Relaxed structures from a DFT study of an O vacancy in amorphous In-Ga-Zn oxide (In:Ga:Zn = 1:1:2)

They can include metastable forms and reference structures, such as a clean host or a free molecule. Learned potentials proposed many of the starting structures, and made any amorphous part.

A periodic cell (Ga18In18O89Zn36, charge +2), relaxed in r2SCAN:
161
Lattice="12.801 0 0 0 12.801 0 0 0 12.801" pbc="T T T"
O 10.23 6.127 0.081
In 4.107 8.385 0.103
O 1.797 3.686 0.245
Zn 1.399 7.29 0.201
O 8.918 11.589 0.339
O 3.554 0.791 0.403
O 8.674 2.207 0.644
O 10.245 8.86 0.557
Zn 3.422 4.693 0.656
O 2.211 9.167 0.711
O 5.764 10.167 0.737
Zn 0.239 2.566 0.844
O 5.984 2.584 0.815
Zn 6.833 8.536 0.951
Zn 5.361 0.771 1.064
O 11.288 3.507 1.072
O 7.402 5.032 1.204
Zn 11.728 5.327 1.247
O 0.175 11.07 1.227
O 11.031 0.397 1.271
O 0.386 6.469 1.572
Zn 9.589 7.242 1.575
Zn 11.409 9.92 1.602
Ga 7.344 3.255 1.915
O 5.002 7.8 1.921
Ga 2.602 0.74 1.976
O 0.823 1.1 1.97
In 10.206 2.037 2.207
Zn 9.128 11.726 2.188
O 4.535 4.706 2.269
O 7.906 7.859 2.4
Zn 6.26 10.811 2.473
O 2.961 11.743 2.471
Ga 12.378 12.577 2.506
In 6.152 6.08 2.645
In 1.627 10.116 2.607
O 8.946 3.489 2.893
O 10.758 6.3 2.903
O 5.663 12.678 2.883
O 12.557 8.953 2.985
O 10.823 11.331 3.112
O 3.593 1.695 3.16
Ga 12.467 7.102 3.158
O 8.501 0.605 3.318
O 7.955 10.658 3.299
Ga 4.373 3.269 3.394
Ga 4.354 8.437 3.607
O 6.322 2.768 3.702
O 11.411 1.181 3.786
Ga 8.341 9.011 3.832
O 5.043 10.122 3.844
O 2.562 8.679 3.915
Ga 4.176 11.793 3.852
Ga 6.766 0.896 4.021
O 0.541 11.651 3.965
In 9.715 4.89 4.213
O 7.558 5.516 4.163
O 5.119 6.949 4.412
O 10.109 8.88 4.476
In 11.88 10.184 4.633
O 11.683 4.032 4.711
O 0.403 6.592 4.74
In 9.97 12.736 4.742
Ga 12.269 2.324 4.979
O 3.636 3.999 4.958
O 1.232 1.831 5.193
Zn 7.017 3.952 5.305
O 3.326 12.142 5.388
Zn 1.468 12.65 5.429
Zn 6.743 6.715 5.514
O 7.763 8.289 5.526
O 6.113 0.411 5.7
In 1.747 7.834 5.73
Zn 4.262 5.63 5.762
O 10.182 6.195 5.927
Ga 9.551 7.882 5.904
Ga 2.449 2.989 5.966
O 8.811 3.688 5.957
O 0.363 9.374 6.105
O 10.975 11.457 6.067
In 12.372 5.385 6.244
O 8.851 0.611 6.306
O 11.505 1.723 6.563
O 6.094 5.273 6.646
Zn 4.296 0.293 6.696
O 3.279 6.928 6.707
O 7.803 10.772 6.759
Ga 7.351 12.554 6.906
Zn 9.635 2.243 6.982
O 1.234 4.035 6.981
O 3.612 2.127 7.097
Zn 9.463 4.919 7.301
Zn 9.629 10.684 7.288
Zn 11.961 8.448 7.385
O 0.963 12.253 7.408
O 10.055 8.674 7.49
Zn 6.765 9.413 7.486
Zn 11.803 12.743 7.497
O 0.352 6.948 7.576
Zn 1.13 10.406 7.673
O 11.284 4.434 7.815
Zn 12.582 2.849 7.94
Zn 6.601 5.999 8.421
Zn 3.752 7.723 8.41
O 5.135 9.288 8.449
O 4.249 12.566 8.54
Zn 1.744 4.978 8.636
O 2.337 9.226 8.588
O 7.325 0.031 8.711
O 7.456 7.949 8.708
O 8.494 5.505 8.849
O 10.384 11.72 8.772
O 9.455 2.227 8.925
O 12.459 9.617 8.921
O 12.415 1.165 9.022
In 3.889 2.228 9.102
In 9.413 7.574 9.272
Zn 1.229 0.076 9.35
Zn 9.067 0.304 9.389
In 3.75 10.6 9.511
O 2.382 6.543 9.611
O 5.121 6.507 9.603
In 0.811 7.901 9.592
O 0.308 3.929 9.718
Zn 11.538 5.078 9.701
Zn 5.795 0.151 9.772
Zn 8.627 3.762 9.792
O 3.103 4.049 9.866
Ga 11.179 10.498 9.922
O 11.29 6.926 9.965
O 2.436 1.32 10.285
O 5.542 2.046 10.338
In 6.094 8.449 10.309
In 11.17 2.124 10.394
O 10.008 9.191 10.57
Ga 3.772 5.681 10.688
O 2.011 11.443 10.667
O 10.35 3.972 10.862
O 4.191 9.053 10.995
O 4.841 11.769 11
In 1.525 3.001 11.135
O 9.784 0.652 11.217
O 7.312 10.029 11.162
O 7.543 4.036 11.411
O 11.978 11.225 11.383
O 0.31 8.291 11.642
Zn 3.204 12.777 11.57
Ga 5.935 3.049 11.806
Zn 11.118 7.753 11.829
O 12.643 1.718 11.859
O 4.862 4.6 11.932
Zn 9.053 9.97 12.097
In 0.946 10.329 12.127
Ga 6.232 11.193 12.066
O 6.389 7.473 12.213
Zn 11.574 0.03 12.299
Zn 6.561 5.608 12.282
O 3.114 6.474 12.406
O 6.718 0.149 12.477
Ga 8.53 0.524 12.578
In 9.385 4.192 12.7

A periodic cell (Ga18In18O89Zn36, charge +2), relaxed in HSE06:
161
Lattice="12.801 0 0 0 12.801 0 0 0 12.801" pbc="T T T"
O 10.207 6.082 0.09
In 4.093 8.371 0.107
O 1.793 3.668 0.219
Zn 1.389 7.291 0.198
O 8.974 11.597 0.346
O 3.565 0.758 0.422
O 10.264 8.838 0.541
O 8.693 2.2 0.64
Zn 3.413 4.677 0.642
O 2.206 9.165 0.702
Zn 0.243 2.544 0.833
O 6.009 2.573 0.806
O 5.765 10.163 0.755
Zn 6.816 8.522 0.951
Zn 5.373 0.767 1.067
O 11.296 3.494 1.078
O 7.354 5.034 1.232
O 0.179 11.055 1.217
O 11.055 0.413 1.272
Zn 11.708 5.323 1.26
O 0.373 6.469 1.569
Zn 9.582 7.224 1.562
Zn 11.409 9.912 1.604
Ga 7.342 3.264 1.923
O 4.986 7.789 1.918
Ga 2.608 0.725 1.983
O 0.832 1.083 1.966
In 10.213 2.035 2.202
Zn 9.114 11.726 2.205
O 4.506 4.687 2.276
O 7.917 7.867 2.386
Zn 6.243 10.807 2.495
O 2.949 11.732 2.493
Ga 12.382 12.57 2.499
In 6.11 6.058 2.647
In 1.62 10.112 2.592
O 8.955 3.485 2.882
O 10.755 6.294 2.909
O 5.653 12.675 2.907
O 12.56 8.949 2.99
O 10.826 11.335 3.104
O 3.582 1.695 3.164
Ga 12.461 7.099 3.155
O 8.498 0.597 3.34
O 7.948 10.642 3.291
Ga 4.362 3.26 3.409
Ga 4.345 8.434 3.599
O 6.318 2.762 3.702
O 11.407 1.194 3.786
Ga 8.356 9.003 3.817
O 2.555 8.678 3.893
O 5.023 10.115 3.859
Ga 4.167 11.787 3.865
Ga 6.761 0.894 4.031
O 0.536 11.646 3.958
O 7.541 5.501 4.144
In 9.71 4.881 4.21
O 5.106 6.945 4.396
O 10.12 8.888 4.471
In 11.884 10.188 4.624
O 11.681 4.037 4.718
O 0.396 6.592 4.741
In 9.986 12.749 4.739
Ga 12.269 2.331 4.979
O 3.641 3.992 4.978
O 1.229 1.842 5.204
Zn 7.014 3.961 5.311
O 3.331 12.161 5.397
Zn 1.471 12.657 5.422
Zn 6.743 6.721 5.477
O 7.784 8.277 5.498
O 6.129 0.425 5.719
In 1.742 7.837 5.693
Zn 4.259 5.642 5.769
O 10.18 6.196 5.905
Ga 9.56 7.884 5.887
Ga 2.448 2.992 5.982
O 8.81 3.691 5.951
O 10.982 11.458 6.043
O 0.361 9.358 6.097
In 12.372 5.385 6.241
O 8.874 0.591 6.312
O 11.506 1.729 6.557
O 6.092 5.298 6.641
Zn 4.299 0.302 6.715
O 3.271 6.968 6.681
O 7.808 10.77 6.783
Ga 7.366 12.553 6.908
Zn 9.632 2.241 6.975
O 1.232 4.046 6.977
O 3.602 2.136 7.129
Zn 9.466 4.933 7.286
Zn 9.648 10.685 7.27
Zn 11.97 8.431 7.394
O 0.96 12.249 7.413
O 10.059 8.661 7.477
Zn 6.766 9.439 7.539
Zn 11.811 12.757 7.495
O 0.347 6.929 7.601
Zn 1.126 10.399 7.656
O 11.283 4.446 7.805
Zn 12.577 2.868 7.937
Zn 6.6 6.006 8.423
Zn 3.754 7.741 8.397
O 5.134 9.295 8.484
Zn 1.722 5.006 8.641
O 2.346 9.254 8.605
O 4.237 12.544 8.551
O 7.325 0.027 8.708
O 7.453 7.958 8.739
O 8.489 5.506 8.832
O 10.404 11.722 8.759
O 9.454 2.228 8.919
O 12.465 9.607 8.918
O 12.427 1.19 9.019
In 3.887 2.268 9.121
Zn 1.247 0.091 9.342
In 9.402 7.597 9.268
Zn 9.071 0.301 9.374
In 3.757 10.605 9.536
O 5.122 6.512 9.607
O 2.395 6.565 9.605
In 0.854 7.934 9.584
O 0.309 3.961 9.717
Zn 11.52 5.082 9.696
Zn 5.784 0.161 9.757
Zn 8.632 3.774 9.787
O 3.092 4.069 9.867
Ga 11.192 10.502 9.913
O 11.225 6.919 9.985
O 2.442 1.342 10.286
O 5.538 2.059 10.337
In 6.085 8.442 10.332
In 11.159 2.106 10.38
O 10.002 9.219 10.548
Ga 3.775 5.689 10.684
O 2.02 11.448 10.686
O 10.356 3.945 10.854
O 4.202 9.068 11.023
O 4.858 11.776 11.005
In 1.499 3.008 11.116
O 9.781 0.648 11.207
O 7.304 10.008 11.194
O 7.559 4.029 11.425
O 11.992 11.224 11.372
O 0.325 8.297 11.616
Zn 3.218 12.792 11.564
O 12.632 1.722 11.837
Ga 5.947 3.055 11.808
Zn 11.115 7.761 11.815
O 4.865 4.594 11.925
Zn 9.067 9.982 12.092
In 0.948 10.33 12.121
Ga 6.223 11.178 12.081
O 6.374 7.46 12.215
Zn 11.57 0.026 12.294
Zn 6.564 5.599 12.296
O 3.111 6.471 12.401
O 6.742 0.118 12.507
Ga 8.544 0.514 12.581
In 9.412 4.151 12.687

A periodic cell (Ga18In18O89Zn36, charge +2), relaxed in r2SCAN:
161
Lattice="12.801 0 0 0 12.801 0 0 0 12.801" pbc="T T T"
O 10.229 6.143 0.074
In 4.102 8.348 0.074
O 1.8 3.692 0.248
Zn 1.397 7.265 0.191
O 8.688 11.614 0.327
O 3.418 0.76 0.392
O 8.697 2.208 0.606
O 10.239 8.885 0.552
Zn 3.432 4.687 0.651
O 2.215 9.152 0.711
O 5.835 10.276 0.738
O 6.038 2.509 0.777
Zn 0.238 2.61 0.845
Zn 6.826 8.606 0.912
O 11.276 3.508 1.074
O 7.41 5.015 1.186
Zn 11.713 5.333 1.243
O 0.19 11.072 1.231
O 10.957 0.323 1.26
Zn 5.025 1.04 1.409
O 0.388 6.455 1.571
Zn 9.587 7.261 1.567
Zn 11.43 9.904 1.599
Ga 7.355 3.242 1.896
O 5.008 7.84 1.905
Ga 2.468 0.7 1.968
O 0.725 1.127 2.018
Zn 9.15 11.749 2.133
In 10.195 2.016 2.182
O 4.576 4.734 2.247
O 7.895 7.886 2.372
Zn 6.303 10.86 2.487
O 2.933 11.759 2.516
Ga 12.321 12.551 2.524
In 6.192 6.121 2.616
In 1.623 10.101 2.607
O 3.673 1.774 2.878
O 8.942 3.471 2.884
O 10.755 6.301 2.893
O 5.642 12.693 2.947
O 12.564 8.941 2.982
O 10.811 11.299 3.103
Ga 12.471 7.09 3.156
O 8.485 0.617 3.309
O 7.997 10.691 3.32
Ga 4.378 3.333 3.404
Ga 4.361 8.438 3.597
O 6.306 2.774 3.703
O 11.369 1.155 3.783
Ga 8.348 9.026 3.821
O 5.067 10.117 3.84
O 2.574 8.692 3.926
Ga 4.176 11.754 3.878
O 0.524 11.642 3.97
Ga 6.781 0.905 4.063
O 7.574 5.524 4.146
In 9.721 4.877 4.2
O 5.125 6.942 4.387
O 10.117 8.862 4.462
In 11.877 10.167 4.639
O 11.687 4.018 4.695
O 0.414 6.581 4.734
In 9.924 12.693 4.727
O 3.597 4 4.944
Ga 12.257 2.301 4.954
O 1.236 1.824 5.132
Zn 7.03 3.961 5.294
O 3.327 12.18 5.39
Zn 1.452 12.636 5.436
Zn 6.745 6.719 5.499
O 7.771 8.286 5.506
O 6.122 0.419 5.732
In 1.748 7.827 5.739
Zn 4.267 5.63 5.753
O 8.821 3.68 5.944
O 10.19 6.183 5.915
Ga 9.554 7.869 5.89
Ga 2.421 2.978 5.966
O 0.361 9.364 6.108
O 10.962 11.446 6.056
In 12.371 5.375 6.234
O 8.843 0.614 6.293
O 11.521 1.716 6.556
O 6.096 5.27 6.624
Zn 4.318 0.273 6.725
O 3.295 6.932 6.699
O 7.81 10.765 6.746
Ga 7.359 12.551 6.937
Zn 9.643 2.231 6.977
O 1.219 4.021 6.98
O 3.584 2.109 7.069
Zn 9.469 4.91 7.293
Zn 9.63 10.669 7.294
Zn 11.963 8.433 7.394
O 0.962 12.241 7.397
O 10.055 8.659 7.48
Zn 6.777 9.421 7.5
Zn 11.8 12.73 7.489
O 0.362 6.939 7.567
Zn 1.138 10.396 7.677
O 11.29 4.429 7.81
Zn 12.575 2.833 7.932
Zn 6.604 5.985 8.413
Zn 3.761 7.713 8.416
O 5.143 9.286 8.447
Zn 1.735 4.943 8.648
O 2.353 9.218 8.576
O 4.311 12.611 8.583
O 7.451 7.938 8.708
O 7.36 12.793 8.731
O 8.494 5.494 8.836
O 10.408 11.701 8.765
O 9.476 2.222 8.922
O 12.472 9.603 8.926
O 12.42 1.147 9.018
In 3.879 2.159 9.074
In 9.407 7.571 9.269
Zn 1.217 0.052 9.358
Zn 9.098 0.297 9.397
In 3.78 10.606 9.509
O 2.383 6.514 9.601
O 5.124 6.481 9.598
In 0.837 7.896 9.585
O 0.291 3.891 9.735
Zn 11.544 5.08 9.693
Zn 8.631 3.75 9.782
Zn 5.903 0.208 9.919
O 3.095 4.012 9.857
Ga 11.195 10.489 9.929
O 11.285 6.925 9.953
O 5.567 2.141 10.234
O 2.433 1.287 10.29
In 6.082 8.437 10.313
In 11.213 2.148 10.392
O 10.012 9.19 10.572
O 1.998 11.41 10.638
Ga 3.777 5.64 10.674
O 10.353 3.978 10.858
O 4.146 8.99 10.959
O 4.829 11.713 11.029
In 1.556 2.977 11.141
O 9.903 0.625 11.198
O 7.306 9.973 11.179
O 7.55 4.035 11.402
O 11.979 11.191 11.411
O 0.317 8.271 11.635
Zn 3.221 12.724 11.553
Ga 5.96 3.009 11.772
Zn 11.117 7.76 11.813
O 6.855 0.263 11.876
O 12.667 1.718 11.881
O 4.863 4.558 11.934
Zn 9.048 9.983 12.096
In 0.96 10.306 12.122
Ga 6.327 11.273 12.051
O 6.34 7.46 12.233
Zn 11.627 0.037 12.295
Zn 6.541 5.592 12.273
O 3.11 6.443 12.396
Ga 8.551 0.566 12.461
In 9.38 4.206 12.688

A periodic cell (Ga18In18O89Zn36, charge +2), relaxed in HSE06:
161
Lattice="12.801 0 0 0 12.801 0 0 0 12.801" pbc="T T T"
O 10.203 6.1 0.084
In 4.079 8.31 0.071
O 1.801 3.669 0.224
Zn 1.378 7.261 0.187
O 8.753 11.622 0.333
O 3.429 0.716 0.417
O 10.26 8.862 0.536
O 8.715 2.2 0.6
Zn 3.423 4.671 0.641
O 2.206 9.142 0.702
O 6.063 2.49 0.776
Zn 0.245 2.588 0.834
O 5.863 10.298 0.762
Zn 6.804 8.605 0.904
O 11.286 3.495 1.079
O 7.371 5.012 1.208
O 0.196 11.056 1.222
O 10.986 0.34 1.26
Zn 11.69 5.328 1.256
Zn 5.021 1.053 1.431
O 0.372 6.452 1.571
Zn 9.575 7.243 1.554
Zn 11.429 9.897 1.603
Ga 7.356 3.249 1.906
O 4.991 7.837 1.898
Ga 2.473 0.683 1.98
O 0.736 1.112 2.018
In 10.206 2.016 2.174
Zn 9.13 11.75 2.157
O 4.553 4.725 2.253
O 7.895 7.893 2.357
Zn 6.289 10.867 2.519
O 2.919 11.747 2.547
Ga 12.325 12.545 2.519
In 6.163 6.109 2.612
In 1.616 10.094 2.592
O 3.664 1.781 2.876
O 8.95 3.462 2.877
O 10.747 6.296 2.899
O 12.566 8.936 2.988
O 5.627 12.695 2.981
O 10.816 11.304 3.094
Ga 12.46 7.087 3.154
O 8.479 0.608 3.334
O 7.992 10.677 3.323
Ga 4.368 3.332 3.415
Ga 4.352 8.438 3.587
O 6.301 2.77 3.705
O 11.366 1.169 3.781
Ga 8.36 9.015 3.805
O 2.567 8.692 3.907
O 5.05 10.111 3.857
Ga 4.166 11.745 3.899
O 0.517 11.638 3.968
Ga 6.775 0.906 4.077
O 7.563 5.511 4.126
In 9.716 4.867 4.197
O 5.116 6.942 4.367
O 10.128 8.866 4.452
In 11.879 10.17 4.63
O 11.684 4.023 4.701
O 0.403 6.582 4.736
In 9.942 12.711 4.726
Ga 12.259 2.309 4.953
O 3.599 3.998 4.957
O 1.234 1.834 5.144
Zn 7.027 3.973 5.3
O 3.333 12.196 5.407
Zn 1.456 12.641 5.435
Zn 6.745 6.724 5.461
O 7.792 8.273 5.479
In 1.74 7.83 5.703
O 6.139 0.439 5.756
Zn 4.263 5.645 5.752
O 8.818 3.685 5.939
O 10.19 6.185 5.895
Ga 9.564 7.871 5.873
Ga 2.42 2.983 5.979
O 10.966 11.447 6.032
O 0.353 9.345 6.101
In 12.37 5.375 6.232
O 8.865 0.596 6.3
O 11.521 1.721 6.548
O 6.09 5.295 6.615
Zn 4.324 0.294 6.742
O 3.289 6.973 6.669
O 7.813 10.764 6.771
Ga 7.375 12.55 6.94
Zn 9.64 2.232 6.97
O 1.216 4.033 6.973
O 3.579 2.127 7.096
Zn 9.471 4.926 7.279
Zn 9.647 10.671 7.276
Zn 11.967 8.411 7.408
O 0.957 12.236 7.405
O 10.057 8.648 7.468
Zn 11.807 12.744 7.488
O 0.359 6.92 7.593
Zn 6.777 9.446 7.552
Zn 1.128 10.387 7.657
O 11.288 4.44 7.8
Zn 12.57 2.852 7.927
Zn 6.598 5.984 8.412
Zn 3.765 7.731 8.397
O 5.14 9.296 8.48
O 2.366 9.249 8.587
O 4.303 12.616 8.599
Zn 1.719 4.963 8.651
O 7.443 7.946 8.736
O 7.366 12.791 8.73
O 8.482 5.492 8.818
O 10.431 11.703 8.75
O 9.478 2.225 8.916
O 12.479 9.589 8.924
O 12.434 1.176 9.014
In 3.88 2.172 9.093
In 9.389 7.597 9.264
Zn 1.231 0.065 9.355
Zn 9.107 0.295 9.382
In 3.786 10.615 9.532
O 2.404 6.531 9.589
O 5.126 6.481 9.602
In 0.892 7.929 9.576
O 0.293 3.926 9.734
Zn 11.524 5.084 9.688
Zn 8.634 3.76 9.777
Zn 5.912 0.213 9.921
O 3.088 4.02 9.854
Ga 11.21 10.493 9.919
O 11.206 6.913 9.973
O 2.435 1.304 10.297
O 5.559 2.142 10.251
In 6.069 8.427 10.335
In 11.206 2.135 10.38
O 10.007 9.22 10.549
Ga 3.78 5.636 10.664
O 2.006 11.412 10.655
O 10.357 3.953 10.852
O 4.155 9.005 10.989
O 4.839 11.716 11.03
In 1.534 2.987 11.121
O 9.912 0.624 11.187
O 7.298 9.94 11.215
O 7.561 4.028 11.416
O 11.998 11.193 11.397
O 0.33 8.271 11.605
Zn 3.232 12.736 11.551
Ga 5.969 3.013 11.78
Zn 11.11 7.767 11.797
O 6.888 0.229 11.867
O 12.662 1.724 11.859
O 4.865 4.552 11.93
Zn 9.065 9.996 12.09
In 0.963 10.303 12.117
Ga 6.323 11.259 12.053
O 6.312 7.446 12.239
Zn 11.628 0.035 12.289
Zn 6.543 5.582 12.283
O 3.095 6.429 12.384
Ga 8.571 0.555 12.457
In 9.399 4.17 12.675

A periodic cell (Ga18In18O89Zn36, charge +2), relaxed in r2SCAN:
161
Lattice="12.801 0 0 0 12.801 0 0 0 12.801" pbc="T T T"
O 1.991 3.426 0.064
O 10.517 6.355 0.132
In 4.172 8.783 0.183
O 3.612 0.752 0.333
O 5.689 2.648 0.39
O 8.636 11.607 0.435
Zn 1.077 7.723 0.628
O 10.3 9.014 0.618
O 8.366 2.109 0.699
Zn 3.722 2.983 0.673
O 7.41 5.186 0.737
O 5.505 10.327 0.735
Zn 0.357 2.554 0.824
O 2.205 9.291 0.823
Zn 5.499 0.69 0.974
O 10.905 0.402 1.249
O 11.548 3.443 1.332
Zn 11.676 5.278 1.268
O 0.163 11.115 1.344
Ga 7.199 3.481 1.541
Zn 9.566 7.485 1.639
O 0.392 6.421 1.676
O 7.614 7.95 1.746
Zn 11.364 10.017 1.772
O 0.879 1.002 1.883
O 4.639 7.655 1.889
Ga 2.655 0.665 1.96
In 10.063 2.156 2.052
Zn 6.542 9.694 2.259
Zn 9.047 11.772 2.295
In 6.312 6.301 2.447
O 3.049 11.72 2.415
O 3.568 2.196 2.526
O 5.657 4.271 2.477
Ga 12.302 12.656 2.502
O 8.73 3.581 2.748
O 5.673 0.026 2.828
In 1.605 10.225 2.78
O 10.661 6.441 2.9
O 12.515 8.968 3.065
Ga 12.396 7.11 3.203
O 10.804 11.39 3.19
O 7.881 10.567 3.315
O 8.551 0.579 3.438
O 11.415 1.269 3.64
Ga 4.646 3.189 3.604
Ga 4.195 8.316 3.58
Ga 4.449 11.618 3.648
O 5.153 9.907 3.692
O 7.678 5.712 4.044
O 2.481 8.747 4.042
O 0.537 11.692 4.021
Ga 6.815 0.774 4.107
In 9.678 4.909 4.078
O 5.142 6.92 4.327
O 6.15 2.475 4.451
O 11.648 4.039 4.569
O 0.405 6.524 4.695
In 11.9 10.236 4.748
In 10.099 0.157 4.834
Ga 12.33 2.367 4.813
O 3.547 4.06 4.819
O 10.032 9.182 4.878
Ga 8.285 9.849 4.861
O 1.275 1.801 4.983
O 3.447 12.098 5.118
Zn 7.069 3.994 5.219
Zn 6.782 6.783 5.365
Zn 1.607 12.648 5.405
Zn 4.298 5.622 5.649
O 6.213 12.708 5.675
Ga 2.406 3 5.833
O 8.878 3.742 5.834
O 10.248 6.217 5.836
In 1.575 7.801 5.807
O 7.775 8.299 5.869
In 12.313 5.305 6.131
Ga 9.664 7.877 6.094
O 11.032 11.593 6.122
O 0.184 9.259 6.232
O 8.849 0.732 6.363
O 11.528 1.714 6.392
Zn 4.406 0.168 6.487
O 6.113 5.302 6.491
O 3.244 6.908 6.574
O 8.103 10.712 6.577
O 3.594 1.977 6.781
Zn 9.719 2.372 6.95
O 1.143 3.936 6.851
Ga 7.5 12.486 6.937
Zn 9.431 5.015 7.18
Zn 9.956 10.518 7.375
O 1.046 12.226 7.418
Zn 11.893 0.002 7.46
O 0.44 6.661 7.544
Zn 6.966 9.383 7.496
Zn 0.933 10.339 7.633
O 11.204 4.362 7.737
O 10.127 8.558 7.749
Zn 12.577 2.836 7.862
Zn 4.005 8.004 7.86
Zn 6.622 6.032 8.229
Zn 11.975 7.904 8.279
O 2.492 9.296 8.327
O 5.218 9.493 8.356
O 4.327 12.624 8.406
Zn 1.442 5.189 8.528
O 8.43 5.483 8.701
In 3.797 2.048 8.79
O 7.323 7.975 8.755
O 10.541 11.657 8.822
O 7.457 12.435 8.756
O 9.48 2.151 8.889
O 12.375 1.205 8.988
O 4.959 6.587 9.151
O 12.72 9.512 9.182
O 2.985 3.946 9.308
In 3.719 10.768 9.309
Zn 1.132 0.068 9.387
Zn 9.179 0.223 9.38
Zn 8.572 3.703 9.582
Zn 11.451 5.124 9.588
In 9.152 7.546 9.605
Zn 5.899 0.112 9.735
O 0.184 3.93 9.656
O 11.161 6.956 9.905
O 5.508 2.006 9.97
O 2.19 6.354 10.028
Ga 11.344 10.473 10
Ga 3.804 5.436 10.074
In 1.706 8.346 10.084
O 2.456 1.29 10.206
In 5.78 8.413 10.175
In 11.114 2.236 10.39
O 1.996 11.463 10.63
O 10.079 9.292 10.672
O 10.228 4.091 10.779
In 1.502 3.013 10.935
O 3.644 9.023 10.877
O 4.884 11.628 10.874
O 7.407 4.018 11.071
O 9.75 0.666 11.234
Ga 5.856 3.076 11.382
O 8.16 6.856 11.354
O 7.241 9.739 11.377
O 12.019 11.365 11.432
O 4.733 4.625 11.45
Zn 3.292 12.771 11.468
O 12.609 1.796 11.79
Zn 11.211 7.865 11.8
O 0.379 8.483 11.779
Zn 6.32 5.706 11.893
O 5.604 7.499 12.049
Ga 6.256 11.149 12.088
O 6.652 0.166 12.179
In 9.063 5.098 12.167
Zn 9.222 10.151 12.171
Zn 11.521 0.177 12.29
In 0.947 10.561 12.267
Ga 8.44 0.543 12.551
Zn 7.404 8.15 12.641

A periodic cell (Ga18In18O89Zn36, charge +2), relaxed in HSE06:
161
Lattice="12.801 0 0 0 12.801 0 0 0 12.801" pbc="T T T"
O 1.993 3.422 0.039
O 10.507 6.339 0.125
In 4.176 8.778 0.179
O 3.61 0.748 0.343
O 5.692 2.649 0.383
O 8.695 11.614 0.452
Zn 1.099 7.722 0.625
O 10.303 9.002 0.622
O 8.372 2.091 0.723
Zn 3.716 2.977 0.674
O 7.422 5.174 0.728
O 5.509 10.303 0.727
Zn 0.365 2.548 0.82
O 2.214 9.295 0.812
Zn 5.497 0.694 0.983
O 10.94 0.431 1.248
O 11.569 3.451 1.338
Zn 11.68 5.287 1.264
O 0.168 11.11 1.334
Ga 7.221 3.477 1.541
Zn 9.562 7.471 1.633
O 0.389 6.434 1.676
O 7.601 7.925 1.736
Zn 11.362 10.023 1.772
O 0.886 1.001 1.889
O 4.638 7.64 1.869
Ga 2.658 0.667 1.966
In 10.093 2.172 2.034
Zn 6.527 9.669 2.267
Zn 9.013 11.759 2.328
In 6.312 6.288 2.441
O 3.035 11.726 2.433
O 3.569 2.202 2.526
O 5.675 4.263 2.474
Ga 12.305 12.661 2.501
O 8.758 3.574 2.743
In 1.597 10.227 2.765
O 5.655 0.024 2.851
O 10.659 6.435 2.9
O 12.504 8.971 3.069
Ga 12.387 7.115 3.197
O 10.8 11.397 3.183
O 7.874 10.519 3.325
O 8.526 0.547 3.476
O 11.406 1.273 3.648
Ga 4.649 3.195 3.6
Ga 4.185 8.303 3.554
O 5.128 9.898 3.682
Ga 4.434 11.61 3.656
O 7.685 5.702 4.029
O 2.47 8.734 3.993
O 0.533 11.692 4.004
Ga 6.795 0.772 4.124
In 9.68 4.904 4.08
O 5.148 6.917 4.294
O 6.146 2.48 4.449
O 11.643 4.04 4.583
O 0.39 6.526 4.689
In 11.902 10.248 4.739
In 10.1 0.16 4.828
Ga 12.326 2.369 4.819
O 3.556 4.056 4.826
O 10.039 9.198 4.909
Ga 8.291 9.841 4.879
O 1.271 1.807 4.99
O 3.448 12.094 5.131
Zn 7.07 3.996 5.226
Zn 6.788 6.785 5.333
Zn 1.604 12.646 5.396
Zn 4.296 5.641 5.637
O 6.214 12.733 5.706
Ga 2.405 3.002 5.836
O 8.877 3.745 5.84
O 10.247 6.223 5.829
In 1.568 7.805 5.765
O 7.782 8.291 5.874
In 12.315 5.308 6.129
Ga 9.669 7.877 6.103
O 11.036 11.6 6.106
O 0.229 9.289 6.191
O 8.874 0.713 6.374
O 11.533 1.722 6.395
Zn 4.397 0.174 6.501
O 6.111 5.322 6.48
O 3.254 6.968 6.522
O 8.097 10.708 6.582
O 3.581 1.984 6.802
O 1.141 3.942 6.842
Zn 9.719 2.366 6.947
Ga 7.514 12.487 6.94
Zn 9.442 5.021 7.174
Zn 9.97 10.52 7.359
O 1.032 12.218 7.43
Zn 11.893 0.013 7.459
O 0.433 6.665 7.527
Zn 6.965 9.379 7.506
Zn 0.939 10.324 7.637
O 11.209 4.376 7.736
O 10.13 8.554 7.752
Zn 12.572 2.85 7.865
Zn 3.98 8.011 7.873
Zn 6.621 6.032 8.224
Zn 11.971 7.883 8.307
O 2.5 9.316 8.366
O 5.22 9.493 8.378
O 4.303 12.619 8.42
Zn 1.434 5.198 8.53
O 8.427 5.48 8.691
In 3.79 2.067 8.8
O 7.326 7.977 8.768
O 10.547 11.646 8.82
O 7.458 12.447 8.753
O 9.482 2.152 8.89
O 12.37 1.224 8.995
O 4.955 6.591 9.142
O 12.72 9.497 9.184
O 2.988 3.957 9.304
In 3.727 10.769 9.332
Zn 1.137 0.076 9.377
Zn 9.185 0.218 9.377
Zn 8.569 3.704 9.579
Zn 11.436 5.11 9.599
In 9.147 7.553 9.61
Zn 5.886 0.116 9.707
O 0.197 3.955 9.658
O 11.136 6.944 9.912
O 5.492 2.006 9.976
O 2.204 6.378 10.012
Ga 11.348 10.464 9.997
Ga 3.803 5.441 10.069
In 1.72 8.357 10.101
O 2.449 1.306 10.2
In 5.779 8.406 10.171
In 11.097 2.224 10.392
O 10.081 9.29 10.671
O 2.001 11.467 10.655
O 10.222 4.075 10.789
In 1.48 3.009 10.929
O 3.651 9.026 10.889
O 4.892 11.642 10.875
O 7.407 4.01 11.071
O 9.744 0.669 11.237
O 8.159 6.854 11.348
Ga 5.855 3.079 11.38
O 4.738 4.628 11.434
O 7.241 9.739 11.388
O 12.02 11.355 11.428
Zn 3.292 12.789 11.466
O 12.595 1.806 11.777
Zn 11.207 7.863 11.803
O 0.391 8.483 11.778
Zn 6.316 5.699 11.899
O 5.595 7.494 12.028
In 9.056 5.107 12.146
Ga 6.245 11.14 12.085
O 6.667 0.138 12.225
Zn 9.229 10.145 12.18
Zn 11.523 0.172 12.283
In 0.942 10.557 12.264
Ga 8.451 0.531 12.569
Zn 7.385 8.14 12.634
